Relaxed structures from a DFT study of Y on Ga's site at the extrinsic stacking fault on (111) in GaAs (F-43m)

They can include metastable forms, forms that only their symmetry keeps from distorting, and reference structures, such as a clean host or a free molecule. Many lattices were held, and may come from another functional. Learned potentials proposed many of the starting structures, and made any amorphous part.

A periodic cell with the fault and a point defect at one site (84 As, 83 Ga and 1 Y atoms), relaxed in r2SCAN:
168
Lattice="12.0318 -6.9465 0 0 13.8931 0 0 0 22.9622" pbc="T T T"
As 10.021 -3.469 2.423
As 0.001 -0.001 2.43
As 4.012 0.004 2.444
As 8.022 -0.001 2.433
As 12.025 0.003 2.422
As 2.011 3.469 2.442
As 6.012 3.47 2.443
As 10.034 3.478 2.424
As 4.011 6.945 2.431
As 8.029 6.949 2.424
As 2.007 10.411 2.423
As 6.015 10.411 2.423
Ga 8.022 -4.631 3.245
Ga 12.023 -4.626 3.234
Ga 6.017 -1.17 3.235
Ga 8.032 2.321 3.236
Ga 1.996 5.793 3.234
Ga 6.027 5.794 3.235
Ga 0.001 9.261 3.245
Ga 2.006 12.723 3.234
Ga 10.026 -1.157 3.251
Ga 4.012 2.315 3.292
Ga 10.029 5.789 3.251
Ga 4.011 9.259 3.251
As 12.008 -4.621 5.681
As 6.019 -1.186 5.683
As 10.025 -1.158 5.707
As 8.046 2.327 5.684
As 1.984 5.803 5.682
As 6.039 5.803 5.683
As 10.029 5.79 5.707
As 0 9.262 5.699
As 4.01 9.259 5.707
As 8.021 9.261 5.699
As 2.004 12.707 5.682
As 4.013 2.314 5.769
Ga 8.026 -2.323 6.533
Ga 12.03 -2.315 6.532
Ga 1.948 1.123 6.483
Ga 6.077 1.122 6.488
Ga 10.035 1.157 6.533
Ga 8.026 4.633 6.533
Ga 12.029 4.624 6.532
Ga 4.011 4.698 6.483
Ga 2.001 8.11 6.533
Ga 6.02 8.11 6.533
Ga 10.019 8.105 6.532
Ga 4.012 11.573 6.533
As 1.749 1.007 8.91
As 6.266 1.014 8.916
As 4.013 4.928 8.911
As 8.059 -2.353 9.003
As 4.011 -2.309 9.004
As 10.078 1.143 9.002
As 0.008 4.626 9.003
As 8.016 4.627 9.005
As 11.993 4.594 9.002
As 9.973 8.092 9.002
As 1.988 8.157 9.002
As 6.029 8.156 9.003
Y 4.004 2.318 9.665
Ga 8.02 -4.631 9.84
Ga 11.948 -4.64 9.828
Ga 6.064 -1.226 9.829
Ga 10.035 -1.163 9.826
Ga 8.104 2.308 9.83
Ga 12.03 2.316 9.839
Ga 10.019 5.785 9.827
Ga 1.97 5.865 9.828
Ga 6.054 5.865 9.83
Ga 4.009 9.269 9.827
Ga 1.958 12.664 9.83
As 8.021 -4.632 12.29
As 6.018 -1.159 12.285
As 10.031 -1.161 12.281
As 0 2.315 12.284
As 8.023 2.314 12.285
As 2.005 5.789 12.284
As 6.017 5.789 12.285
As 10.023 5.787 12.282
As 0 9.262 12.29
As 4.01 9.266 12.282
As 2.005 12.734 12.285
As 4.012 2.314 12.411
Ga 6.017 -3.473 13.11
Ga 10.027 -3.476 13.111
Ga 4.011 -0.014 13.146
Ga 8.026 -0.003 13.107
Ga 1.996 3.478 13.146
Ga 6.026 3.478 13.145
Ga 10.026 3.471 13.112
Ga 0.002 6.946 13.11
Ga 8.02 6.946 13.112
Ga 12.028 6.944 13.105
Ga 4.01 6.95 13.105
Ga 2.003 10.42 13.111
As 10.026 -3.472 15.579
As 0.002 0 15.577
As 4.012 -0.018 15.606
As 8.022 0 15.579
As 1.992 3.481 15.605
As 6.031 3.481 15.605
As 10.029 3.474 15.58
As -0.001 6.947 15.578
As 4.012 6.945 15.577
As 8.024 6.947 15.58
As 2.007 10.417 15.58
As 6.017 10.417 15.579
Ga 8.022 -4.631 16.397
Ga 12.024 -4.634 16.407
Ga 6.024 -1.165 16.408
Ga 10.028 -1.158 16.399
Ga 4.012 2.315 16.389
Ga 8.031 2.313 16.409
Ga 2.004 5.797 16.407
Ga 6.02 5.797 16.408
Ga 10.029 5.789 16.398
Ga 0.001 9.261 16.397
Ga 4.012 9.26 16.398
Ga 2 12.728 16.408
As 4.011 2.314 18.847
As 8.022 -4.631 18.851
As 12.03 -4.635 18.858
As 6.019 -1.16 18.859
As 10.029 -1.16 18.853
As 8.024 2.312 18.86
As 2.007 5.791 18.858
As 6.016 5.791 18.859
As 10.025 5.787 18.853
As 0.001 9.261 18.851
As 4.012 9.263 18.853
As 2.002 12.733 18.858
Ga 4.011 -2.314 19.67
Ga 8.025 -2.317 19.67
Ga 2.008 1.158 19.669
Ga 6.015 1.158 19.67
Ga 10.029 1.155 19.67
Ga 0.003 4.629 19.669
Ga 4.011 4.628 19.669
Ga 8.021 4.63 19.671
Ga 12.03 4.629 19.669
Ga 2.007 8.106 19.669
Ga 6.017 8.106 19.669
Ga 10.025 8.102 19.669
As 10.028 -5.789 22.121
As 4.011 -2.312 22.126
As 8.022 -2.315 22.122
As 2.006 1.157 22.124
As 6.017 1.157 22.126
As 10.026 1.157 22.122
As 0.005 4.628 22.124
As 4.012 4.63 22.124
As 8.019 4.629 22.127
As 2.007 8.103 22.121
As 6.017 8.103 22.121
As 0.001 11.577 22.121
Ga 10.026 -3.472 22.934
Ga 0 -0.001 22.938
Ga 4.011 0.005 22.948
Ga 8.023 -0.001 22.941
Ga 2.011 3.47 22.946
Ga 6.012 3.47 22.947
Ga 10.029 3.474 22.935
Ga -0.001 6.946 22.933
Ga 4.012 6.946 22.939
Ga 8.025 6.947 22.935
Ga 2.007 10.417 22.934
Ga 6.016 10.417 22.934

A periodic cell with the fault and a point defect at one site (84 As, 83 Ga and 1 Y atoms), relaxed in r2SCAN:
168
Lattice="12.0318 -6.9465 0 0 13.8931 0 0 0 22.9622" pbc="T T T"
As 6.021 -3.477 2.439
As 10.026 -3.474 2.439
As 0 0 2.435
As 4.011 -0.001 2.439
As 8.02 -0.001 2.418
As 2.005 3.474 2.439
As 6.01 3.47 2.439
As 10.025 3.472 2.438
As 4.01 6.946 2.418
As 8.021 6.946 2.438
As -0.001 6.952 2.44
As 2.006 10.419 2.439
Ga 6.021 -1.157 3.243
Ga 10.022 -1.154 3.243
Ga 8.019 2.309 3.243
Ga 2.009 5.793 3.243
Ga 6.01 5.79 3.243
Ga 4.012 9.256 3.243
Ga 8.024 -4.633 3.257
Ga 2.004 -1.158 3.255
Ga 0 2.314 3.254
Ga 4.008 2.313 3.257
Ga 10.027 5.789 3.254
Ga 0 9.265 3.257
As 8.023 -4.633 5.708
As 2.009 -1.161 5.709
As 6.027 -1.157 5.694
As 10.019 -1.151 5.694
As 0.001 2.318 5.708
As 4.01 2.314 5.708
As 8.017 2.303 5.693
As 2.013 5.797 5.694
As 6.005 5.79 5.693
As 10.024 5.785 5.708
As 0 9.262 5.708
As 4.015 9.25 5.694
Ga 10.027 -5.79 6.531
Ga 4.029 -2.327 6.497
Ga 8.026 -2.318 6.529
Ga 2.007 1.157 6.532
Ga 6.013 1.153 6.529
Ga 10.025 1.16 6.528
Ga 0.001 4.649 6.496
Ga 4.007 4.63 6.528
Ga 8.005 4.62 6.495
Ga 2.007 8.108 6.529
Ga 6.02 8.1 6.529
Ga 0.001 11.575 6.532
As 10.03 -5.792 9
As 4.046 -2.337 8.953
As 8.029 -2.319 8.998
As 2.006 1.155 9.001
As 6.011 1.151 8.998
As 10.024 1.163 8.998
As 4.004 4.63 8.998
As 7.987 4.61 8.951
As 0 4.669 8.952
As 2.008 8.111 8.998
As 6.022 8.098 8.998
As 0.002 11.577 9.001
Ga 8.025 -4.634 9.825
Ga 2.052 -1.186 9.766
Ga 6.024 -1.163 9.816
Ga 10.026 -1.151 9.816
Ga 4.009 2.314 9.824
Ga 8.014 2.31 9.816
Ga 0.001 2.367 9.764
Ga 2.005 5.796 9.816
Ga 6.009 5.784 9.816
Ga 9.981 5.76 9.762
Ga 0 9.263 9.825
Ga 4.018 9.256 9.816
As 2.205 -1.273 12.191
As 0.002 2.546 12.189
As 9.821 5.667 12.186
As 8.032 -4.637 12.281
As 6.06 -1.175 12.271
As 10.017 -1.112 12.271
As 4.003 2.31 12.281
As 7.983 2.283 12.271
As 2.013 5.836 12.271
As 5.97 5.773 12.271
As 4.047 9.23 12.271
As 0.001 9.272 12.281
Ga 6.027 -3.481 13.103
Ga 10.007 -3.407 13.096
Ga 4.079 -0.016 13.096
Ga 8.021 -0.002 13.108
Ga 12.03 0.011 13.103
Ga 9.977 3.418 13.097
Ga 2.028 3.541 13.098
Ga 6.006 3.467 13.103
Ga 4.01 6.946 13.108
Ga 7.951 6.929 13.096
Y 12.026 6.944 13.128
Ga 2.054 10.369 13.096
As 6.018 -3.475 15.572
As 10.031 -3.47 15.573
As 4.014 -0.005 15.572
As 8.021 -0.001 15.577
As 2.003 3.477 15.574
As 6.016 3.473 15.573
As 10.021 3.473 15.573
As 0 6.946 15.573
As 4.011 6.946 15.577
As 8.021 6.94 15.573
As 2.012 10.419 15.572
As 0.002 -0.002 15.841
Ga 8.024 -4.632 16.389
Ga 6.018 -1.16 16.398
Ga 10.027 -1.157 16.399
Ga 4.011 2.314 16.389
Ga 8.019 2.314 16.399
Ga 2.006 5.791 16.398
Ga 6.015 5.787 16.398
Ga 0.001 9.262 16.389
Ga 4.014 9.261 16.398
Ga 2.043 -1.18 16.465
Ga 0.001 2.355 16.465
Ga 9.994 5.768 16.465
As 8.023 -4.633 18.845
As 4.008 2.313 18.846
As 0 9.264 18.845
As 2.033 -1.175 18.906
As 6.019 -1.163 18.854
As 10.029 -1.153 18.854
As -0.001 2.347 18.906
As 8.015 2.314 18.854
As 2.002 5.794 18.854
As 6.012 5.783 18.854
As 9.997 5.772 18.905
As 4.015 9.261 18.854
Ga 10.023 -5.788 19.677
Ga 4.032 -2.329 19.702
Ga 8.026 -2.318 19.665
Ga 2.008 1.159 19.678
Ga 6.012 1.153 19.666
Ga 10.025 1.163 19.665
Ga 4.005 4.629 19.665
Ga 7.999 4.618 19.703
Ga 0 4.656 19.703
Ga 2.006 8.109 19.666
Ga 6.019 8.1 19.665
Ga 0 11.574 19.677
As 10.023 -5.788 22.131
As 4.021 -2.322 22.149
As 8.023 -2.318 22.121
As 2.007 1.159 22.131
As 6.012 1.156 22.121
As 10.026 1.161 22.121
As -0.001 4.644 22.15
As 4.007 4.628 22.121
As 8.009 4.624 22.149
As 2.004 8.108 22.121
As 6.018 8.103 22.121
As -0.001 11.575 22.131
Ga 10.026 -3.472 22.948
Ga -0.001 0 22.943
Ga 4.011 -0.001 22.948
Ga 8.021 0 22.929
Ga 2.005 3.474 22.948
Ga 10.025 3.472 22.947
Ga 4.01 6.946 22.929
Ga 8.019 6.946 22.947
Ga 2.006 10.419 22.948
Ga 6.026 -3.48 22.95
Ga 6.005 3.467 22.95
Ga -0.001 6.959 22.951

A periodic cell with the fault and a point defect at one site (84 As, 83 Ga and 1 Y atoms), relaxed in r2SCAN:
168
Lattice="12.0318 -6.9465 0 0 13.8931 0 0 0 22.9622" pbc="T T T"
As 6.01 -3.469 2.43
As 9.993 -3.454 2.384
As -0.001 0.001 2.429
As 4.01 0 2.429
As 8.015 0.003 2.43
As 2.004 3.473 2.43
As 6.048 3.492 2.384
As 10.032 3.476 2.43
As 0 6.94 2.429
As 4.01 6.94 2.43
As 8.027 6.95 2.43
As 2.005 10.382 2.384
Ga 8.015 -4.627 3.244
Ga 11.987 -4.605 3.192
Ga 10.021 -1.153 3.245
Ga 4.055 2.341 3.192
Ga 8.028 2.318 3.244
Ga 6.022 5.793 3.244
Ga 0 9.255 3.244
Ga 4.012 9.255 3.244
Ga 2.005 12.685 3.192
Ga 6.013 -1.156 3.256
Ga 2.005 5.786 3.256
Ga 10.028 5.79 3.255
As 11.83 -4.514 5.619
As 4.213 2.431 5.62
As 2.007 12.504 5.62
As 6.009 -1.153 5.714
As 9.992 -1.126 5.703
As 8.066 2.332 5.702
As 12.025 2.269 5.701
As 2.006 5.779 5.713
As 6.052 5.819 5.702
As 10.036 5.794 5.713
As 4.02 9.216 5.702
As 7.977 9.278 5.702
Ga 8.013 -2.31 6.537
Ga 11.985 -2.264 6.529
Ga 6.086 1.173 6.53
Ga 10.027 1.159 6.54
Ga 8.032 4.637 6.536
Ga 12.013 4.564 6.529
Ga 4.059 4.682 6.53
Ga 2.007 8.093 6.536
Ga 6.016 8.104 6.54
Ga 9.959 8.12 6.529
Ga 4.033 11.511 6.531
Y 2.005 1.158 6.559
As 10.026 -5.785 9.005
As 8.022 -2.316 9.006
As 12.028 -2.317 9.005
As 6.018 1.162 9.006
As 10.028 1.157 9.01
As 4.017 4.63 9.006
As 8.023 4.63 9.005
As 2.007 8.104 9.006
As 6.017 8.104 9.01
As 0.005 11.573 9.005
As 4.008 11.574 9.006
As 2.006 1.157 9.27
Ga 8.022 -4.631 9.83
Ga 6.016 -1.158 9.824
Ga 10.025 -1.159 9.831
Ga 8.024 2.316 9.831
Ga 2.006 5.788 9.823
Ga 6.019 5.788 9.83
Ga 10.027 5.788 9.823
Ga 0.002 9.26 9.83
Ga 4.011 9.26 9.83
Ga 11.999 -4.612 9.895
Ga 4.045 2.335 9.895
Ga 2.006 12.696 9.895
As 8.02 -4.628 12.284
As 12.006 -4.616 12.332
As 6.016 -1.158 12.279
As 10.023 -1.159 12.284
As 4.039 2.331 12.332
As 8.025 2.319 12.284
As 2.007 5.787 12.278
As 6.022 5.788 12.284
As 10.029 5.789 12.277
As 0.004 9.257 12.284
As 4.009 9.257 12.284
As 2.007 12.703 12.333
Ga 10.007 -3.463 13.138
Ga 4.014 -0.002 13.112
Ga 8.021 0.003 13.103
Ga 12.03 -0.004 13.102
Ga 2.006 3.475 13.111
Ga 6.037 3.484 13.138
Ga 10.032 3.472 13.103
Ga 4.014 6.942 13.103
Ga 8.024 6.95 13.103
Ga 12.03 6.945 13.11
Ga 2.006 10.395 13.138
Ga 6.012 10.418 13.103
As 10.018 -3.468 15.598
As 0.001 -0.001 15.577
As 4.012 -0.001 15.578
As 8.021 0.002 15.573
As 2.007 3.472 15.578
As 6.027 3.478 15.598
As 10.031 3.473 15.572
As -0.001 6.943 15.572
As 4.013 6.943 15.572
As 8.024 6.948 15.572
As 2.006 10.408 15.598
As 6.014 10.419 15.572
Ga 6.016 -1.158 16.389
Ga 10.025 -1.151 16.401
Ga 0 2.316 16.395
Ga 4.014 2.316 16.395
Ga 8.03 2.315 16.401
Ga 12.028 2.308 16.4
Ga 2.006 5.787 16.389
Ga 6.02 5.795 16.401
Ga 10.029 5.789 16.389
Ga 4.016 9.255 16.4
Ga 8.015 9.261 16.4
Ga 2.006 12.733 16.395
As 2.005 -1.158 18.848
As 6.013 -1.157 18.839
As 0.001 2.314 18.848
As 4.011 2.315 18.848
As 2.005 5.785 18.839
As 10.03 5.79 18.839
As 10.026 -1.155 18.852
As 8.025 2.314 18.852
As 12.029 2.312 18.851
As 6.017 5.791 18.852
As 4.014 9.258 18.852
As 8.017 9.261 18.852
Ga 10.026 -5.79 19.66
Ga 4.011 -2.316 19.659
Ga 8.015 -2.312 19.654
Ga 2.006 1.157 19.666
Ga 6.017 1.156 19.66
Ga 10.027 1.158 19.674
Ga 0.001 4.631 19.66
Ga 4.01 4.631 19.66
Ga 8.029 4.635 19.654
Ga 2.006 8.096 19.653
Ga 6.017 8.103 19.674
Ga 0 11.576 19.659
As 10.026 -5.788 22.113
As 4.009 -2.316 22.113
As 8.005 -2.307 22.103
As 12.03 -2.317 22.113
As 2.005 1.158 22.121
As 6.015 1.159 22.113
As 10.026 1.157 22.127
As 4.011 4.629 22.113
As 8.036 4.639 22.104
As 2.005 8.087 22.103
As 6.016 8.104 22.127
As 0.001 11.577 22.113
Ga 6.011 -3.472 22.935
Ga 10.008 -3.463 22.903
Ga 4.011 -0.001 22.936
Ga 8.017 0.003 22.937
Ga 2.005 3.474 22.937
Ga 6.033 3.483 22.903
Ga 10.031 3.475 22.936
Ga -0.001 6.942 22.935
Ga 4.011 6.941 22.936
Ga 8.025 6.949 22.937
Ga 2.005 10.4 22.903
Ga -0.001 13.892 22.935

A periodic cell with the fault and a point defect at one site (84 As, 83 Ga and 1 Y atoms), relaxed in r2SCAN:
168
Lattice="12.0318 -6.9465 0 0 13.8931 0 0 0 22.9622" pbc="T T T"
Ga 8.036 -0.008 0.005
Ga 12.021 6.938 0.006
Ga 4.013 6.961 0.005
As 6.018 -3.471 2.436
As 10.031 -3.476 2.437
As 4.012 -0.002 2.442
As 2.006 3.473 2.442
As 6.019 3.473 2.441
As 10.026 3.471 2.437
As 0.004 6.944 2.437
As 8.02 6.944 2.437
As 2.007 10.422 2.437
As 8.03 -0.005 2.454
As 12.027 6.942 2.455
As 4.012 6.953 2.454
Ga 8.023 -4.632 3.249
Ga 0.002 9.261 3.249
Ga 2.007 -1.158 3.26
Ga 6.018 -1.158 3.26
Ga 10.035 -1.162 3.258
Ga 0.002 2.315 3.26
Ga 4.013 2.315 3.255
Ga 8.023 2.314 3.26
Ga 2.008 5.788 3.26
Ga 6.017 5.788 3.26
Ga 10.021 5.784 3.258
Ga 4.013 9.269 3.258
As 8.022 -4.631 5.701
As 2.007 -1.157 5.715
As 6.018 -1.157 5.714
As 10.033 -1.161 5.707
As 0.002 2.314 5.715
As 4.012 2.315 5.71
As 8.022 2.314 5.714
As 2.008 5.788 5.714
As 6.016 5.787 5.714
As 10.023 5.785 5.708
As 0.002 9.261 5.701
As 4.013 9.268 5.707
Ga 4.013 -2.314 6.536
Ga 8.027 -2.317 6.525
Ga 2.01 1.159 6.539
Ga 6.015 1.159 6.539
Ga 10.032 1.154 6.525
Ga 0.003 4.63 6.536
Ga 4.012 4.627 6.54
Ga 8.022 4.629 6.536
Ga 12.03 4.629 6.525
Ga 2.009 8.109 6.524
Ga 6.017 8.107 6.525
Ga 10.024 8.101 6.524
As 4.011 -2.314 9.002
As 8.031 -2.319 8.99
As 2.01 1.16 9.01
As 6.012 1.16 9.01
As 10.035 1.151 8.99
As 0.003 4.629 9.002
As 4.011 4.625 9.011
As 8.02 4.629 9.002
As 12.023 4.627 8.99
As 2.008 8.114 8.989
As 6.015 8.113 8.991
As 10.019 8.097 8.989
Ga 8.022 -4.632 9.815
Ga 12.021 -4.639 9.804
Ga 6.028 -1.164 9.804
Ga 10.03 -1.16 9.821
Ga 8.033 2.307 9.805
Ga 2.006 5.802 9.804
Ga 6.016 5.801 9.805
Ga 10.024 5.786 9.82
Ga 0.001 9.261 9.815
Ga 4.011 9.265 9.82
Ga 1.994 12.729 9.804
Ga 4.01 2.314 9.86
As 12.01 -4.644 12.249
As 6.039 -1.173 12.25
As 2.005 5.814 12.25
As 8.023 -4.632 12.266
As 10.03 -1.16 12.275
As 4.011 2.315 12.333
As 8.045 2.303 12.251
As 6.018 5.815 12.251
As 10.026 5.787 12.274
As 0.001 9.261 12.266
As 4.012 9.265 12.274
As 1.984 12.72 12.25
Ga 10.021 -3.475 13.099
Ga 4.011 -0.066 13.05
Ga 8.026 -0.003 13.098
Ga 12.03 0.006 13.099
Ga 1.948 3.506 13.051
Ga 6.073 3.505 13.051
Ga 10.034 3.472 13.098
Ga 12.029 6.944 13.098
Ga 4.011 6.95 13.098
Ga 8.025 6.953 13.098
Ga 2.002 10.413 13.098
Ga 6.022 10.413 13.098
As 4.013 -0.287 15.48
As 1.757 3.617 15.479
As 6.266 3.615 15.48
As 9.976 -3.462 15.569
As 0.008 0.003 15.569
As 8.018 0.003 15.569
As 11.998 0.039 15.569
As 10.079 3.487 15.568
As 4.013 6.939 15.569
As 8.06 6.984 15.568
As 1.993 10.369 15.569
As 6.031 10.369 15.568
Y 4.011 2.315 16.257
Ga 8.021 -4.631 16.408
Ga 11.952 -4.624 16.395
Ga 6.054 -1.231 16.395
Ga 10.023 -1.154 16.393
Ga 8.105 2.322 16.396
Ga 10.036 5.793 16.393
Ga 1.962 5.856 16.395
Ga 6.065 5.855 16.396
Ga 0.001 9.263 16.408
Ga 4.013 9.254 16.393
Ga 1.972 12.661 16.395
As 10.026 -1.157 18.849
As 10.032 5.789 18.85
As 4.013 9.258 18.85
As 8.023 -4.632 18.862
As 6.019 -1.159 18.853
As 0 2.313 18.853
As 8.024 2.314 18.854
As 2.007 5.79 18.853
As 6.018 5.789 18.854
As 0.002 9.261 18.862
As 2.006 12.733 18.854
As 4.012 2.315 19.004
Ga 10.029 -5.79 19.676
Ga 8.024 -2.315 19.675
Ga 1.994 1.149 19.715
Ga 6.032 1.149 19.714
Ga 10.028 1.157 19.675
Ga -0.001 4.631 19.666
Ga 4.012 4.646 19.714
Ga 8.027 4.632 19.666
Ga 2.009 8.103 19.675
Ga 6.018 8.103 19.675
Ga 0.002 11.577 19.675
Ga 4.013 11.574 19.666
As 4.012 -2.316 22.123
As 8.027 -2.316 22.131
As 10.03 1.153 22.131
As 0.002 4.63 22.123
As 8.023 4.63 22.123
As 12.03 4.63 22.131
As 2.009 8.106 22.131
As 6.016 8.106 22.131
As 10.027 8.1 22.132
As 1.989 1.146 22.16
As 6.036 1.146 22.159
As 4.012 4.651 22.159
Ga 6.019 -3.47 22.943
Ga 10.031 -3.477 22.944
Ga 4.013 -0.004 22.948
Ga 2.005 3.474 22.948
Ga 6.02 3.474 22.947
Ga 10.026 3.47 22.944
Ga 0.005 6.945 22.943
Ga 8.02 6.945 22.944
Ga 2.006 10.422 22.944

A periodic cell with the fault and a point defect at one site (84 As, 83 Ga and 1 Y atoms), relaxed in r2SCAN:
168
Lattice="12.0318 -6.9465 0 0 13.8931 0 0 0 22.9622" pbc="T T T"
Ga 4.047 -0.021 0.052
Ga 2.007 3.509 0.053
Ga 12.002 6.927 0.054
As 6.021 -3.475 2.442
As 10.028 -3.475 2.436
As 8.025 -0.004 2.442
As 6.016 3.473 2.436
As 10.023 3.472 2.442
As 0.002 6.949 2.441
As 4.009 6.949 2.442
As 8.02 6.943 2.442
As 2.006 10.419 2.436
As 4.039 -0.017 2.492
As 2.006 3.504 2.492
As 12.005 6.929 2.493
Ga 8.025 -4.634 3.256
Ga 12.03 -4.63 3.265
Ga 6.039 -1.171 3.289
Ga 10.031 -1.159 3.256
Ga 4.016 2.317 3.265
Ga 8.02 2.312 3.255
Ga 2.006 5.813 3.289
Ga 6.013 5.788 3.256
Ga 10.006 5.776 3.289
Ga 0 9.264 3.255
Ga 4.013 9.265 3.256
Ga 2.007 12.73 3.265
As 8.025 -4.632 5.71
As 6.027 -1.164 5.734
As 10.03 -1.16 5.71
As -0.001 2.316 5.718
As 4.014 2.316 5.718
As 8.02 2.315 5.71
As 2.006 5.8 5.734
As 6.015 5.786 5.71
As 10.017 5.782 5.734
As 0.002 9.264 5.71
As 4.01 9.264 5.71
As 2.007 12.732 5.718
Ga 4.014 -2.317 6.54
Ga 8.031 -2.32 6.544
Ga 2.007 1.157 6.536
Ga 6.019 1.157 6.539
Ga 10.027 1.158 6.524
Ga 0.001 4.632 6.54
Ga 4.012 4.632 6.54
Ga 8.014 4.626 6.545
Ga 2.006 8.113 6.545
Ga 6.017 8.104 6.524
Ga 10.026 8.103 6.54
Ga 0 11.576 6.54
As 10.027 -5.789 9.006
As 4.012 -2.316 9.006
As 8.026 -2.318 9.009
As 2.006 1.157 9.003
As 6.017 1.157 9.006
As 10.028 1.157 8.989
As 0.001 4.63 9.007
As 4.012 4.63 9.006
As 8.018 4.629 9.009
As 2.006 8.108 9.009
As 6.017 8.104 8.989
As 0.001 11.577 9.006
Ga 2.006 -1.158 9.825
Ga 6.018 -1.159 9.821
Ga 10.029 -1.152 9.817
Ga 0.002 2.314 9.825
Ga 4.01 2.314 9.824
Ga 8.026 2.311 9.816
Ga 12.027 2.314 9.817
Ga 2.006 5.79 9.821
Ga 6.015 5.794 9.817
Ga 10.025 5.787 9.821
Ga 4.016 9.26 9.817
Ga 8.017 9.257 9.816
As 12.03 -4.63 12.276
As 6.019 -1.159 12.272
As 10.026 -1.148 12.264
As 4.016 2.316 12.275
As 8.033 2.312 12.263
As 12.025 2.308 12.264
As 2.006 5.788 12.272
As 6.019 5.799 12.264
As 10.027 5.789 12.272
As 4.02 9.254 12.264
As 8.012 9.259 12.264
As 2.007 12.731 12.276
Ga 6.014 -3.473 13.097
Ga 10.011 -3.465 13.064
Ga 4.014 -0.002 13.096
Ga 8.02 0.001 13.096
Ga 2.007 3.474 13.096
Ga 6.034 3.482 13.064
Ga 10.03 3.475 13.097
Ga 0.001 6.942 13.097
Ga 4.011 6.943 13.097
Ga 8.025 6.948 13.097
Ga 2.006 10.4 13.065
Ga 0 13.891 13.097
As 9.994 -3.454 15.519
As 6.051 3.492 15.52
As 2.007 10.379 15.52
As 0.003 -0.001 15.566
As 4.012 -0.002 15.566
As 8.02 0.005 15.566
As 2.007 3.471 15.565
As 10.034 3.474 15.566
As 0 6.94 15.566
As 4.014 6.939 15.566
As 8.026 6.951 15.566
As 6.012 10.419 15.566
Ga 11.988 -4.606 16.329
Ga 4.057 2.339 16.331
Ga 2.008 12.682 16.332
Ga 8.017 -4.628 16.386
Ga 6.018 -1.158 16.389
Ga 10.023 -1.155 16.386
Ga 8.029 2.319 16.385
Ga 2.007 5.786 16.389
Ga 6.024 5.791 16.385
Ga 10.03 5.79 16.389
Ga 0.001 9.254 16.385
Ga 4.013 9.254 16.385
As 11.824 -4.512 18.753
As 6.012 -1.155 18.846
As 9.994 -1.126 18.843
As 8.065 2.331 18.842
As 12.024 2.271 18.843
As 4.216 2.43 18.757
As 2.007 5.78 18.847
As 6.05 5.818 18.843
As 10.034 5.792 18.847
As 4.02 9.216 18.843
As 7.978 9.276 18.843
As 2.008 12.499 18.757
Ga 8.014 -2.311 19.668
Ga 11.99 -2.262 19.66
Y 2.002 1.158 19.677
Ga 6.086 1.167 19.661
Ga 10.027 1.158 19.672
Ga 8.031 4.637 19.668
Ga 12.009 4.568 19.66
Ga 4.055 4.681 19.66
Ga 2.006 8.092 19.667
Ga 6.016 8.103 19.672
Ga 9.958 8.114 19.661
Ga 4.038 11.513 19.66
As 10.028 -5.791 22.125
As 4.012 -2.318 22.124
As 8.021 -2.315 22.125
As 6.018 1.157 22.124
As 10.028 1.158 22.129
As 0.002 4.629 22.124
As 4.011 4.63 22.123
As 8.024 4.633 22.125
As 2.006 8.1 22.124
As 6.016 8.103 22.13
As 0.001 11.577 22.124
As 2.008 1.155 22.395
Ga 6.017 -3.474 22.947
Ga 10.026 -3.473 22.942
Ga 8.023 0 22.947
Ga 6.018 3.474 22.942
Ga 10.028 3.474 22.947
Ga 0.001 6.944 22.946
Ga 4.012 6.944 22.947
Ga 8.023 6.947 22.947
Ga 2.006 10.417 22.942
